Trigonal VMn3Se6 from first principles

VMn3Se6 was built from VCr3Se6 (R-3; itself a constructed crystal) by replacing Cr by Mn.

Structure relaxed by r2SCAN in the program VASP. Relaxed separately: PBEsol (VASP) and the machine-learned potential SevenNet-0.

Computing times, on virtual CPUs of a shared AMD EPYC server
Method | k-points | One run
r2SCAN (VASP) | 6×6×6 | not given
r2SCAN (GPAW) | 6×6×6 | 28 min on 8 CPUs
PBEsol (VASP) | 6×6×6 | not given
HSE06 (VASP) | 4×4×4 | not given
SevenNet-0 | n/a | under 1 s on 1 CPU
One run is the wall time to compute the 10-atom cell from scratch, at fixed geometry with those k-points, plus any analysis of its bands, orbitals and charges, which differs between methods.

r2SCAN tends to overstate a metal's moments. The formation energy's elemental references include antiferromagnetic fcc Mn. Bulk VMn3Se6 was computed with parallel spins. At its relaxed geometry under PBEsol, the lower of two antiparallel starts ends within 15 meV per magnetic atom, so the true order is left open. That test may not hold for r2SCAN, which finds much larger moments.

The crystal is trigonal (R-3). Its primitive cell in POSCAR format:
VMn3Se6
1.0
3.221 1.8596 5.8217
-3.221 1.8596 5.8217
0 -3.7193 5.8217
V Mn Se
1 3 6
Direct
0.5 0.5 0.5
0 0 0
0.6754 0.6754 0.6754
0.3246 0.3246 0.3246
0.0939 0.4121 0.7421
0.9061 0.5879 0.2579
0.4121 0.7421 0.0939
0.5879 0.2579 0.9061
0.7421 0.0939 0.4121
0.2579 0.9061 0.5879

Property | Method and value
Formation energy (eV/atom) | r2SCAN gives −0.820, PBEsol gives −0.507, SevenNet-0 gives −0.458
Spin moment per atom (μB) | r2SCAN gives 1.40, PBEsol gives 0.91
Volume per atom (Å³) | r2SCAN gives 20.92, PBEsol gives 17.82, SevenNet-0 gives 20.84
Bulk modulus (GPa) | SevenNet-0 gives 45

It has no band gap in r2SCAN, and the states at the Fermi level are mainly Se p, V d and Mn d. PBEsol+DMFT in the program w2dynamics has no result, as it moved more charge than its fixed density allows.

At 0 K, SevenNet-0 finds no imaginary vibration in a supercell of 80 atoms.